Relaxed structures from a DFT study of Cu(hfac)2 adsorbed on Al-terminated θ-CuAl2(001) precovered with 0.5 hfac per nm²

They can include metastable forms and reference structures, such as a clean host or a free molecule. Learned potentials proposed many of the starting structures, and made any amorphous part.

A slab (Al80C5Cu30F6HO2), relaxed in rev-vdW-DF2 with the first 60 atoms held:
124
Lattice="13.5152 0 0 0 13.5152 0 0 0 25" pbc="T T F"
Al 2.275 0.068 6
Al 5.474 0.428 6
Al 13.447 2.275 6
Al 3.131 2.635 6
Al 7.681 2.771 6
Al 10.88 3.131 6
Al 5.338 4.978 6
Al 8.537 5.338 6
Al 13.087 5.474 6
Al 2.771 5.834 6
Al 10.744 7.681 6
Al 0.428 8.041 6
Al 4.978 8.177 6
Al 8.177 8.537 6
Al 2.635 10.384 6
Al 5.834 10.744 6
Al 10.384 10.88 6
Al 0.068 11.24 6
Al 8.041 13.087 6
Al 11.24 13.447 6
Cu 0 0 7.218
Cu 9.461 1.352 7.218
Cu 5.406 2.703 7.218
Cu 1.352 4.055 7.218
Cu 10.812 5.406 7.218
Cu 6.758 6.758 7.218
Cu 2.703 8.109 7.218
Cu 12.164 9.461 7.218
Cu 8.109 10.812 7.218
Cu 4.055 12.164 7.218
Al 3.987 0.924 8.435
Al 7.186 1.284 8.435
Al 11.736 1.419 8.435
Al 1.419 1.779 8.435
Al 9.393 3.627 8.435
Al 12.591 3.987 8.435
Al 3.627 4.122 8.435
Al 6.826 4.482 8.435
Al 1.284 6.33 8.435
Al 4.482 6.69 8.435
Al 9.033 6.826 8.435
Al 12.232 7.186 8.435
Al 6.69 9.033 8.435
Al 9.889 9.393 8.435
Al 0.924 9.529 8.435
Al 4.122 9.889 8.435
Al 12.096 11.736 8.435
Al 1.779 12.096 8.435
Al 6.33 12.232 8.435
Al 9.529 12.591 8.435
Cu 0 0 9.653
Cu 9.461 1.352 9.653
Cu 5.406 2.703 9.653
Cu 1.352 4.055 9.653
Cu 10.812 5.406 9.653
Cu 6.758 6.758 9.653
Cu 2.703 8.109 9.653
Cu 12.164 9.461 9.653
Cu 8.109 10.812 9.653
Cu 4.055 12.164 9.653
Al 2.276 0.087 10.813
Al 5.489 0.418 10.807
Al 13.361 2.32 10.821
Al 3.123 2.63 10.807
Al 7.709 2.805 10.773
Al 5.345 4.978 10.849
Al 13.07 5.454 10.841
Al 0.396 8.005 10.773
Al 4.994 8.167 10.822
Al 8.225 8.516 10.776
Al 2.61 10.381 10.832
Al 5.835 10.713 10.817
Al 10.382 10.852 10.834
Al 0.073 11.231 10.825
Al 8.024 13.094 10.809
Al 11.216 13.394 10.752
Al 8.572 5.337 10.866
Al 2.762 5.832 10.856
Al 10.769 7.661 10.893
Al 10.803 3.166 10.972
Cu 10.847 5.403 12.026
Cu 13.501 0.043 12.131
Cu 9.434 1.375 12.119
Cu 5.411 2.703 12.12
Cu 6.794 6.705 12.149
Cu 2.696 8.104 12.138
Cu 8.108 10.823 12.132
Cu 4.045 12.137 12.124
Cu 1.32 4.073 12.151
Cu 12.151 9.43 12.168
Al 1.528 1.776 13.044
Al 7.052 4.318 13.032
Al 1.035 6.49 13.034
Al 3.992 0.907 13.102
Al 7.178 1.256 13.083
Al 11.674 1.381 13.055
Al 3.639 4.155 13.094
Al 4.476 6.632 13.097
Al 6.741 8.985 13.108
Al 9.831 9.318 13.077
Al 0.913 9.55 13.102
Al 4.242 9.831 13.061
Al 12.053 11.765 13.09
Al 1.744 12.047 13.08
Al 6.332 12.289 13.075
Al 9.569 12.618 13.088
Al 9.023 6.833 13.265
Al 12.746 4.328 13.439
Al 11.951 7.179 13.498
Al 9.548 4.098 13.819
O 12.091 2.704 14.236
O 9.605 5.82 14.729
C 11.097 3.527 15.029
C 10.983 6.148 15.113
C 11.817 4.865 15.202
F 10.418 1.452 15.985
H 12.508 4.884 16.06
C 10.825 2.731 16.281
F 10.146 8.034 16.313
C 10.914 6.909 16.418
F 12.163 7.313 16.791
F 9.835 3.306 17.004
F 11.903 2.6 17.1
F 10.405 6.195 17.454

A slab (Al80C5Cu30F6HO2), relaxed in rev-vdW-DF2 with the first 60 atoms held:
124
Lattice="13.5152 0 0 0 13.5152 0 0 0 25" pbc="T T F"
Al 2.275 0.068 6
Al 5.474 0.428 6
Al 13.447 2.275 6
Al 3.131 2.635 6
Al 7.681 2.771 6
Al 10.88 3.131 6
Al 5.338 4.978 6
Al 8.537 5.338 6
Al 13.087 5.474 6
Al 2.771 5.834 6
Al 10.744 7.681 6
Al 0.428 8.041 6
Al 4.978 8.177 6
Al 8.177 8.537 6
Al 2.635 10.384 6
Al 5.834 10.744 6
Al 10.384 10.88 6
Al 0.068 11.24 6
Al 8.041 13.087 6
Al 11.24 13.447 6
Cu 0 0 7.218
Cu 9.461 1.352 7.218
Cu 5.406 2.703 7.218
Cu 1.352 4.055 7.218
Cu 10.812 5.406 7.218
Cu 6.758 6.758 7.218
Cu 2.703 8.109 7.218
Cu 12.164 9.461 7.218
Cu 8.109 10.812 7.218
Cu 4.055 12.164 7.218
Al 3.987 0.924 8.435
Al 7.186 1.284 8.435
Al 11.736 1.419 8.435
Al 1.419 1.779 8.435
Al 9.393 3.627 8.435
Al 12.591 3.987 8.435
Al 3.627 4.122 8.435
Al 6.826 4.482 8.435
Al 1.284 6.33 8.435
Al 4.482 6.69 8.435
Al 9.033 6.826 8.435
Al 12.232 7.186 8.435
Al 6.69 9.033 8.435
Al 9.889 9.393 8.435
Al 0.924 9.529 8.435
Al 4.122 9.889 8.435
Al 12.096 11.736 8.435
Al 1.779 12.096 8.435
Al 6.33 12.232 8.435
Al 9.529 12.591 8.435
Cu 0 0 9.653
Cu 9.461 1.352 9.653
Cu 5.406 2.703 9.653
Cu 1.352 4.055 9.653
Cu 10.812 5.406 9.653
Cu 6.758 6.758 9.653
Cu 2.703 8.109 9.653
Cu 12.164 9.461 9.653
Cu 8.109 10.812 9.653
Cu 4.055 12.164 9.653
Al 2.808 5.821 10.742
Al 2.276 0.05 10.835
Al 5.47 0.405 10.819
Al 13.424 2.276 10.806
Al 3.12 2.603 10.809
Al 7.684 2.787 10.826
Al 10.889 3.126 10.81
Al 5.333 4.975 10.812
Al 8.534 5.329 10.818
Al 13.118 5.533 10.826
Al 10.695 7.7 10.768
Al 4.977 8.224 10.801
Al 8.155 8.544 10.836
Al 5.816 10.739 10.787
Al 10.401 10.893 10.804
Al 0.112 11.212 10.77
Al 8.014 13.086 10.82
Al 11.233 13.422 10.798
Al 0.451 8.065 10.895
Al 2.641 10.362 10.88
Cu 13.51 0.001 12.105
Cu 9.435 1.338 12.127
Cu 5.408 2.699 12.132
Cu 1.327 4.056 12.13
Cu 10.838 5.416 12.143
Cu 6.749 6.781 12.132
Cu 2.705 8.125 12.093
Cu 12.182 9.438 12.109
Cu 8.106 10.821 12.126
Cu 4.009 12.117 12.163
Al 12.547 3.856 13.049
Al 4.462 6.643 13.044
Al 12.256 7.177 13.045
Al 6.497 9.125 13.031
Al 1.664 11.953 13.047
Al 3.946 0.921 13.097
Al 7.134 1.162 13.063
Al 11.709 1.384 13.109
Al 1.465 1.751 13.076
Al 9.351 3.637 13.084
Al 3.633 4.15 13.077
Al 6.872 4.489 13.092
Al 1.523 6.259 13.135
Al 9.047 6.881 13.085
Al 9.874 9.358 13.06
Al 12.143 11.702 13.101
Al 6.282 12.187 13.123
Al 9.642 12.55 13.059
Al 0.87 9.465 13.378
Al 3.968 9.897 13.387
O 0.172 6.894 14.282
C 0.651 8.153 14.99
O 3.269 9.662 15.049
F 11.816 8.414 15.449
C 1.895 7.822 15.743
C 3.024 8.573 15.76
F 5.259 7.764 15.922
C 13.076 8.459 16.01
H 1.845 6.973 16.431
F 13.238 9.698 16.525
C 4.181 8.173 16.671
F 13.026 7.59 17.053
F 4.602 9.217 17.415
F 3.884 7.158 17.508

A slab (Al80C5Cu30F6HO2), relaxed in rev-vdW-DF2 with the first 60 atoms held:
124
Lattice="13.5152 0 0 0 13.5152 0 0 0 25" pbc="T T F"
Al 2.275 0.068 6
Al 5.474 0.428 6
Al 13.447 2.275 6
Al 3.131 2.635 6
Al 7.681 2.771 6
Al 10.88 3.131 6
Al 5.338 4.978 6
Al 8.537 5.338 6
Al 13.087 5.474 6
Al 2.771 5.834 6
Al 10.744 7.681 6
Al 0.428 8.041 6
Al 4.978 8.177 6
Al 8.177 8.537 6
Al 2.635 10.384 6
Al 5.834 10.744 6
Al 10.384 10.88 6
Al 0.068 11.24 6
Al 8.041 13.087 6
Al 11.24 13.447 6
Cu 0 0 7.218
Cu 9.461 1.352 7.218
Cu 5.406 2.703 7.218
Cu 1.352 4.055 7.218
Cu 10.812 5.406 7.218
Cu 6.758 6.758 7.218
Cu 2.703 8.109 7.218
Cu 12.164 9.461 7.218
Cu 8.109 10.812 7.218
Cu 4.055 12.164 7.218
Al 3.987 0.924 8.435
Al 7.186 1.284 8.435
Al 11.736 1.419 8.435
Al 1.419 1.779 8.435
Al 9.393 3.627 8.435
Al 12.591 3.987 8.435
Al 3.627 4.122 8.435
Al 6.826 4.482 8.435
Al 1.284 6.33 8.435
Al 4.482 6.69 8.435
Al 9.033 6.826 8.435
Al 12.232 7.186 8.435
Al 6.69 9.033 8.435
Al 9.889 9.393 8.435
Al 0.924 9.529 8.435
Al 4.122 9.889 8.435
Al 12.096 11.736 8.435
Al 1.779 12.096 8.435
Al 6.33 12.232 8.435
Al 9.529 12.591 8.435
Cu 0 0 9.653
Cu 9.461 1.352 9.653
Cu 5.406 2.703 9.653
Cu 1.352 4.055 9.653
Cu 10.812 5.406 9.653
Cu 6.758 6.758 9.653
Cu 2.703 8.109 9.653
Cu 12.164 9.461 9.653
Cu 8.109 10.812 9.653
Cu 4.055 12.164 9.653
Al 2.809 5.821 10.742
Al 2.276 0.05 10.835
Al 5.47 0.406 10.819
Al 13.425 2.276 10.806
Al 3.12 2.603 10.81
Al 7.684 2.787 10.826
Al 10.889 3.125 10.81
Al 5.333 4.976 10.812
Al 8.534 5.329 10.818
Al 13.118 5.533 10.826
Al 10.694 7.7 10.767
Al 4.976 8.224 10.8
Al 8.154 8.544 10.836
Al 5.816 10.739 10.787
Al 10.401 10.894 10.803
Al 0.112 11.212 10.771
Al 8.013 13.086 10.82
Al 11.233 13.422 10.798
Al 0.451 8.065 10.894
Al 2.641 10.362 10.88
Cu 13.51 0.001 12.105
Cu 9.436 1.339 12.127
Cu 5.408 2.699 12.132
Cu 1.328 4.056 12.13
Cu 10.838 5.416 12.142
Cu 6.749 6.781 12.132
Cu 2.704 8.124 12.093
Cu 12.182 9.439 12.108
Cu 8.105 10.821 12.126
Cu 4.01 12.117 12.164
Al 12.548 3.857 13.048
Al 4.463 6.645 13.046
Al 12.252 7.179 13.045
Al 6.496 9.125 13.031
Al 1.665 11.953 13.048
Al 3.947 0.921 13.097
Al 7.134 1.163 13.063
Al 11.709 1.385 13.109
Al 1.465 1.751 13.076
Al 9.35 3.637 13.084
Al 3.634 4.152 13.078
Al 6.871 4.489 13.092
Al 1.52 6.26 13.134
Al 9.047 6.881 13.085
Al 9.874 9.359 13.06
Al 12.142 11.702 13.101
Al 6.282 12.188 13.123
Al 9.641 12.55 13.059
Al 0.87 9.466 13.377
Al 3.966 9.896 13.387
O 0.168 6.895 14.28
C 0.649 8.154 14.989
O 3.271 9.659 15.051
F 11.816 8.42 15.449
C 1.893 7.819 15.741
C 3.023 8.569 15.759
F 5.261 7.765 15.92
C 13.076 8.461 16.009
H 1.842 6.969 16.426
F 13.242 9.699 16.524
C 4.179 8.164 16.669
F 13.025 7.592 17.052
F 4.594 9.204 17.424
F 3.882 7.141 17.497

A slab (Al80C5Cu30F6HO2), relaxed in rev-vdW-DF2 with the first 60 atoms held:
124
Lattice="13.5152 0 0 0 13.5152 0 0 0 25" pbc="T T F"
Al 2.275 0.068 6
Al 5.474 0.428 6
Al 13.447 2.275 6
Al 3.131 2.635 6
Al 7.681 2.771 6
Al 10.88 3.131 6
Al 5.338 4.978 6
Al 8.537 5.338 6
Al 13.087 5.474 6
Al 2.771 5.834 6
Al 10.744 7.681 6
Al 0.428 8.041 6
Al 4.978 8.177 6
Al 8.177 8.537 6
Al 2.635 10.384 6
Al 5.834 10.744 6
Al 10.384 10.88 6
Al 0.068 11.24 6
Al 8.041 13.087 6
Al 11.24 13.447 6
Cu 0 0 7.218
Cu 9.461 1.352 7.218
Cu 5.406 2.703 7.218
Cu 1.352 4.055 7.218
Cu 10.812 5.406 7.218
Cu 6.758 6.758 7.218
Cu 2.703 8.109 7.218
Cu 12.164 9.461 7.218
Cu 8.109 10.812 7.218
Cu 4.055 12.164 7.218
Al 3.987 0.924 8.435
Al 7.186 1.284 8.435
Al 11.736 1.419 8.435
Al 1.419 1.779 8.435
Al 9.393 3.627 8.435
Al 12.591 3.987 8.435
Al 3.627 4.122 8.435
Al 6.826 4.482 8.435
Al 1.284 6.33 8.435
Al 4.482 6.69 8.435
Al 9.033 6.826 8.435
Al 12.232 7.186 8.435
Al 6.69 9.033 8.435
Al 9.889 9.393 8.435
Al 0.924 9.529 8.435
Al 4.122 9.889 8.435
Al 12.096 11.736 8.435
Al 1.779 12.096 8.435
Al 6.33 12.232 8.435
Al 9.529 12.591 8.435
Cu 0 0 9.653
Cu 9.461 1.352 9.653
Cu 5.406 2.703 9.653
Cu 1.352 4.055 9.653
Cu 10.812 5.406 9.653
Cu 6.758 6.758 9.653
Cu 2.703 8.109 9.653
Cu 12.164 9.461 9.653
Cu 8.109 10.812 9.653
Cu 4.055 12.164 9.653
Al 2.281 0.119 10.792
Al 5.498 0.42 10.806
Al 13.413 2.303 10.774
Al 3.138 2.685 10.847
Al 7.666 2.793 10.788
Al 5.314 4.981 10.825
Al 8.509 5.32 10.789
Al 13.116 5.49 10.808
Al 10.754 7.667 10.843
Al 0.431 8.018 10.812
Al 4.981 8.183 10.766
Al 8.218 8.514 10.779
Al 2.6 10.389 10.798
Al 5.833 10.727 10.813
Al 10.39 10.893 10.823
Al 0.072 11.229 10.814
Al 8.035 13.107 10.81
Al 11.225 13.446 10.825
Al 10.868 3.144 10.867
Al 2.825 5.831 10.864
Cu 9.462 1.406 12.147
Cu 5.367 2.664 12.097
Cu 1.453 4.084 12.143
Cu 6.724 6.739 12.101
Cu 2.715 8.105 12.121
Cu 12.155 9.439 12.134
Cu 8.117 10.832 12.127
Cu 4.059 12.164 12.126
Cu 13.494 13.494 12.11
Cu 10.798 5.383 12.161
Al 3.868 0.891 13.051
Al 7.194 1.334 13.121
Al 11.782 1.518 13.07
Al 1.351 1.753 13.073
Al 9.039 3.745 13.054
Al 12.658 3.987 13.092
Al 9.005 6.827 13.091
Al 12.38 7.123 13.073
Al 6.728 9.061 13.055
Al 9.852 9.305 13.07
Al 0.914 9.53 13.105
Al 4.172 9.932 13.062
Al 12.03 11.734 13.082
Al 1.749 12.024 13.065
Al 6.372 12.35 13.073
Al 9.566 12.621 13.091
Al 1.374 6.32 13.207
Al 6.456 4.559 13.291
Al 4.66 7.274 13.344
Al 3.539 3.585 13.605
O 4.855 4.739 14.35
C 4.422 6.007 14.949
O 2.615 3.592 15.206
C 3.014 5.942 15.466
C 2.327 4.777 15.696
F 6.661 6.247 15.761
F 0.028 4.169 15.992
H 2.664 6.849 15.962
C 5.345 6.277 16.134
C 1.093 4.776 16.594
F 5.103 7.504 16.661
F 0.698 6.019 16.947
F 5.22 5.372 17.136
F 1.346 4.082 17.726

A slab (Al80C5Cu30F6HO2), relaxed in rev-vdW-DF2 with the first 60 atoms held:
124
Lattice="13.5152 0 0 0 13.5152 0 0 0 25" pbc="T T F"
Al 2.275 0.068 6
Al 5.474 0.428 6
Al 13.447 2.275 6
Al 3.131 2.635 6
Al 7.681 2.771 6
Al 10.88 3.131 6
Al 5.338 4.978 6
Al 8.537 5.338 6
Al 13.087 5.474 6
Al 2.771 5.834 6
Al 10.744 7.681 6
Al 0.428 8.041 6
Al 4.978 8.177 6
Al 8.177 8.537 6
Al 2.635 10.384 6
Al 5.834 10.744 6
Al 10.384 10.88 6
Al 0.068 11.24 6
Al 8.041 13.087 6
Al 11.24 13.447 6
Cu 0 0 7.218
Cu 9.461 1.352 7.218
Cu 5.406 2.703 7.218
Cu 1.352 4.055 7.218
Cu 10.812 5.406 7.218
Cu 6.758 6.758 7.218
Cu 2.703 8.109 7.218
Cu 12.164 9.461 7.218
Cu 8.109 10.812 7.218
Cu 4.055 12.164 7.218
Al 3.987 0.924 8.435
Al 7.186 1.284 8.435
Al 11.736 1.419 8.435
Al 1.419 1.779 8.435
Al 9.393 3.627 8.435
Al 12.591 3.987 8.435
Al 3.627 4.122 8.435
Al 6.826 4.482 8.435
Al 1.284 6.33 8.435
Al 4.482 6.69 8.435
Al 9.033 6.826 8.435
Al 12.232 7.186 8.435
Al 6.69 9.033 8.435
Al 9.889 9.393 8.435
Al 0.924 9.529 8.435
Al 4.122 9.889 8.435
Al 12.096 11.736 8.435
Al 1.779 12.096 8.435
Al 6.33 12.232 8.435
Al 9.529 12.591 8.435
Cu 0 0 9.653
Cu 9.461 1.352 9.653
Cu 5.406 2.703 9.653
Cu 1.352 4.055 9.653
Cu 10.812 5.406 9.653
Cu 6.758 6.758 9.653
Cu 2.703 8.109 9.653
Cu 12.164 9.461 9.653
Cu 8.109 10.812 9.653
Cu 4.055 12.164 9.653
Al 2.276 0.08 10.817
Al 5.494 0.429 10.803
Al 13.379 2.286 10.817
Al 3.129 2.614 10.809
Al 7.71 2.786 10.806
Al 5.351 4.974 10.841
Al 8.54 5.311 10.808
Al 13.104 5.514 10.757
Al 2.801 5.818 10.803
Al 10.708 7.685 10.799
Al 0.441 8.028 10.796
Al 4.992 8.186 10.812
Al 8.187 8.531 10.811
Al 2.625 10.388 10.814
Al 5.827 10.732 10.819
Al 10.401 10.926 10.762
Al 0.095 11.238 10.794
Al 8.027 13.118 10.805
Al 10.851 3.131 10.902
Al 11.251 13.493 10.873
Cu 5.43 2.716 12.123
Cu 1.337 4.024 12.133
Cu 10.809 5.403 12.103
Cu 6.764 6.743 12.127
Cu 2.712 8.105 12.12
Cu 12.166 9.424 12.095
Cu 8.086 10.815 12.112
Cu 4.059 12.16 12.127
Cu 13.491 0.019 12.164
Cu 9.516 1.374 12.162
Al 12.59 3.97 13.003
Al 12.303 7.157 13.026
Al 12.056 11.657 13.039
Al 9.57 12.531 13.035
Al 4.013 0.925 13.11
Al 7.234 1.317 13.122
Al 1.526 1.73 13.066
Al 3.638 4.147 13.089
Al 7.012 4.43 13.058
Al 1.264 6.329 13.073
Al 4.468 6.628 13.08
Al 9.052 6.876 13.085
Al 6.669 9.024 13.095
Al 9.878 9.387 13.08
Al 0.932 9.557 13.079
Al 4.188 9.864 13.072
Al 1.767 12.042 13.079
Al 6.359 12.349 13.06
Al 9.493 3.642 13.391
Al 11.713 1.101 13.481
O 11.982 2.796 14.334
O 11.283 0.283 15.036
C 10.748 3.247 15.04
F 12.01 5.271 15.364
C 10.411 0.883 15.86
C 10.12 2.198 15.88
C 11.159 4.378 15.972
F 8.985 12.505 15.977
F 10.075 5.077 16.39
H 9.365 2.556 16.581
C 9.69 13.413 16.744
F 11.819 3.964 17.082
F 10.546 12.683 17.494
F 8.798 0.477 17.576

A slab (Al80C15Cu31F18H3O6), relaxed in rev-vdW-DF2 with the first 60 atoms held:
153
Lattice="13.5152 0 0 0 13.5152 0 0 0 25" pbc="T T F"
Al 2.275 0.068 6
Al 5.474 0.428 6
Al 13.447 2.275 6
Al 3.131 2.635 6
Al 7.681 2.771 6
Al 10.88 3.131 6
Al 5.338 4.978 6
Al 8.537 5.338 6
Al 13.087 5.474 6
Al 2.771 5.834 6
Al 10.744 7.681 6
Al 0.428 8.041 6
Al 4.978 8.177 6
Al 8.177 8.537 6
Al 2.635 10.384 6
Al 5.834 10.744 6
Al 10.384 10.88 6
Al 0.068 11.24 6
Al 8.041 13.087 6
Al 11.24 13.447 6
Cu 0 0 7.218
Cu 9.461 1.352 7.218
Cu 5.406 2.703 7.218
Cu 1.352 4.055 7.218
Cu 10.812 5.406 7.218
Cu 6.758 6.758 7.218
Cu 2.703 8.109 7.218
Cu 12.164 9.461 7.218
Cu 8.109 10.812 7.218
Cu 4.055 12.164 7.218
Al 3.987 0.924 8.435
Al 7.186 1.284 8.435
Al 11.736 1.419 8.435
Al 1.419 1.779 8.435
Al 9.393 3.627 8.435
Al 12.591 3.987 8.435
Al 3.627 4.122 8.435
Al 6.826 4.482 8.435
Al 1.284 6.33 8.435
Al 4.482 6.69 8.435
Al 9.033 6.826 8.435
Al 12.232 7.186 8.435
Al 6.69 9.033 8.435
Al 9.889 9.393 8.435
Al 0.924 9.529 8.435
Al 4.122 9.889 8.435
Al 12.096 11.736 8.435
Al 1.779 12.096 8.435
Al 6.33 12.232 8.435
Al 9.529 12.591 8.435
Cu 0 0 9.653
Cu 9.461 1.352 9.653
Cu 5.406 2.703 9.653
Cu 1.352 4.055 9.653
Cu 10.812 5.406 9.653
Cu 6.758 6.758 9.653
Cu 2.703 8.109 9.653
Cu 12.164 9.461 9.653
Cu 8.109 10.812 9.653
Cu 4.055 12.164 9.653
Al 13.13 5.564 10.739
Al 5.477 0.416 10.789
Al 13.355 2.308 10.783
Al 3.12 2.549 10.819
Al 7.718 2.801 10.796
Al 5.344 4.983 10.789
Al 8.534 5.326 10.828
Al 2.796 5.847 10.828
Al 10.675 7.693 10.78
Al 4.965 8.164 10.833
Al 8.142 8.538 10.827
Al 2.618 10.394 10.804
Al 5.808 10.716 10.816
Al 10.414 10.906 10.762
Al 0.105 11.215 10.797
Al 8.037 13.112 10.835
Al 2.28 0.006 10.946
Al 10.821 3.145 10.917
Al 0.458 8.074 10.879
Al 11.255 13.456 10.854
Cu 0.003 0.008 12.111
Cu 5.46 2.682 12.075
Cu 1.357 4.074 12.146
Cu 10.791 5.406 12.131
Cu 6.72 6.747 12.148
Cu 2.669 8.131 12.081
Cu 12.163 9.385 12.081
Cu 8.086 10.814 12.113
Cu 9.536 1.33 12.177
Cu 4.055 12.175 12.171
Al 1.477 1.785 13.009
Al 12.588 3.959 12.964
Al 3.757 4.123 12.963
Al 12.317 7.104 12.968
Al 9.695 12.44 13.014
Al 7.279 1.336 13.118
Al 6.956 4.44 13.073
Al 9.017 6.896 13.092
Al 6.627 9.046 13.115
Al 9.863 9.385 13.057
Al 4.131 9.845 13.092
Al 6.389 12.299 13.058
Al 4.431 6.685 13.188
Al 12.215 11.562 13.154
Al 1.632 6.203 13.322
Al 1.875 11.827 13.307
Al 4.526 0.817 13.375
Al 11.707 1.129 13.428
Al 9.446 3.598 13.419
Al 0.832 9.416 13.362
O 11.978 2.819 14.304
O 0.178 6.879 14.274
Cu 0.155 13.249 14.501
O 2.04 1.444 14.652
O 2.931 6.411 14.665
C 10.74 3.192 15.045
C 0.482 8.133 15.026
O 11.605 0.321 15.075
C 3.382 1.246 15.089
F 3.59 3.659 15.132
O 1.827 12.142 15.137
F 11.607 8.184 15.241
F 11.854 5.293 15.36
C 2.72 7.216 15.752
C 10.244 2.096 15.918
C 3.808 2.475 15.874
C 1.651 8.006 15.922
C 12.79 8.426 15.91
C 3.565 0.083 15.986
C 10.707 0.834 15.953
C 11.096 4.343 15.98
C 2.839 12.469 15.982
F 5.044 7.409 16.136
F 5.122 2.47 16.182
F 3.732 10.292 16.196
F 9.448 12.353 16.201
F 12.775 9.72 16.299
F 9.97 4.95 16.434
H 9.467 2.384 16.628
H 4.383 0.145 16.706
C 3.845 7.107 16.744
H 1.625 8.62 16.823
C 3.191 11.338 16.913
C 10.158 13.308 16.893
F 3.116 2.674 17.007
F 12.722 7.67 17.032
F 11.813 3.964 17.067
F 3.975 5.838 17.208
F 2.099 10.844 17.547
F 11.151 12.651 17.536
F 9.323 0.308 17.819
F 3.705 7.922 17.801
F 4.098 11.673 17.851

A slab (Al80C15Cu31F18H3O6), relaxed in rev-vdW-DF2 with the first 60 atoms held:
153
Lattice="13.5152 0 0 0 13.5152 0 0 0 25" pbc="T T F"
Al 2.275 0.068 6
Al 5.474 0.428 6
Al 13.447 2.275 6
Al 3.131 2.635 6
Al 7.681 2.771 6
Al 10.88 3.131 6
Al 5.338 4.978 6
Al 8.537 5.338 6
Al 13.087 5.474 6
Al 2.771 5.834 6
Al 10.744 7.681 6
Al 0.428 8.041 6
Al 4.978 8.177 6
Al 8.177 8.537 6
Al 2.635 10.384 6
Al 5.834 10.744 6
Al 10.384 10.88 6
Al 0.068 11.24 6
Al 8.041 13.087 6
Al 11.24 13.447 6
Cu 0 0 7.218
Cu 9.461 1.352 7.218
Cu 5.406 2.703 7.218
Cu 1.352 4.055 7.218
Cu 10.812 5.406 7.218
Cu 6.758 6.758 7.218
Cu 2.703 8.109 7.218
Cu 12.164 9.461 7.218
Cu 8.109 10.812 7.218
Cu 4.055 12.164 7.218
Al 3.987 0.924 8.435
Al 7.186 1.284 8.435
Al 11.736 1.419 8.435
Al 1.419 1.779 8.435
Al 9.393 3.627 8.435
Al 12.591 3.987 8.435
Al 3.627 4.122 8.435
Al 6.826 4.482 8.435
Al 1.284 6.33 8.435
Al 4.482 6.69 8.435
Al 9.033 6.826 8.435
Al 12.232 7.186 8.435
Al 6.69 9.033 8.435
Al 9.889 9.393 8.435
Al 0.924 9.529 8.435
Al 4.122 9.889 8.435
Al 12.096 11.736 8.435
Al 1.779 12.096 8.435
Al 6.33 12.232 8.435
Al 9.529 12.591 8.435
Cu 0 0 9.653
Cu 9.461 1.352 9.653
Cu 5.406 2.703 9.653
Cu 1.352 4.055 9.653
Cu 10.812 5.406 9.653
Cu 6.758 6.758 9.653
Cu 2.703 8.109 9.653
Cu 12.164 9.461 9.653
Cu 8.109 10.812 9.653
Cu 4.055 12.164 9.653
Al 2.313 0.067 10.809
Al 13.458 2.255 10.845
Al 3.145 2.61 10.805
Al 7.693 2.791 10.755
Al 10.917 3.104 10.796
Al 5.337 5.001 10.839
Al 2.781 5.834 10.791
Al 10.68 7.703 10.774
Al 5.004 8.26 10.759
Al 2.628 10.42 10.797
Al 5.86 10.803 10.842
Al 10.373 10.923 10.773
Al 7.997 13.075 10.8
Al 11.227 13.441 10.758
Al 5.506 0.448 10.893
Al 8.529 5.345 10.893
Al 0.429 8.017 10.872
Al 8.159 8.531 10.879
Al 0.065 11.255 10.858
Al 13.125 5.454 10.961
Cu 9.389 1.307 12.047
Cu 10.837 5.43 12.096
Cu 6.786 6.812 12.106
Cu 2.699 8.123 12.106
Cu 8.105 10.752 12.107
Cu 4.163 12.198 12.142
Cu 5.465 2.745 12.153
Cu 1.373 4.033 12.154
Cu 12.156 9.519 12.175
Cu 0.009 13.504 12.151
Al 12.327 7.249 13.02
Al 9.879 9.293 13.026
Al 4.219 9.811 13.025
Al 11.743 11.869 13.045
Al 11.6 1.243 13.12
Al 1.687 1.672 13.059
Al 3.672 4.144 13.084
Al 4.538 6.716 13.064
Al 1.007 9.692 13.06
Al 1.863 12.139 13.13
Al 9.658 3.476 13.213
Al 12.707 3.633 13.213
Al 6.934 4.567 13.206
Al 4.211 0.908 13.323
Al 9.134 12.699 13.272
Al 7.44 1.96 13.378
Al 1.815 6.191 13.372
Al 6.765 9 13.38
Al 8.982 6.435 13.455
Al 6.21 11.707 13.571
O 7.499 12.879 14.279
Cu 11.099 5.253 14.442
O 9.211 8.047 14.36
O 7.828 5.553 14.72
O 12.834 6.764 14.667
C 7.065 0.628 14.889
O 12.617 3.945 15.029
C 0.67 6.537 15.103
C 8.001 8.564 15.057
O 5.273 11.753 15.203
C 5.604 0.598 15.302
F 0.861 8.947 15.291
F 9.388 10.495 15.371
C 7.163 6.255 15.69
C 4.979 12.923 15.672
F 9.251 0.72 15.839
H 5.287 1.502 15.833
C 0.136 4.194 15.877
F 5.711 4.394 15.915
C 0.858 5.325 15.939
C 7.25 7.583 15.864
C 1.093 7.731 15.946
F 0.67 1.887 16.025
C 8.512 9.637 16.004
C 7.917 0.805 16.143
F 2.716 12.278 16.112
F 2.414 7.707 16.238
F 7.505 10.381 16.502
C 6.375 5.375 16.622
C 3.793 12.923 16.642
F 7.706 2.019 16.703
H 1.679 5.354 16.657
H 6.667 8.016 16.68
C 0.417 3.013 16.773
F 3.399 0.654 16.976
F 0.418 7.844 17.107
F 9.207 9.135 17.055
F 7.687 13.385 17.097
F 5.448 6.058 17.323
F 7.169 4.726 17.505
F 12.868 2.713 17.554
F 1.485 3.202 17.576
F 4.134 12.27 17.772
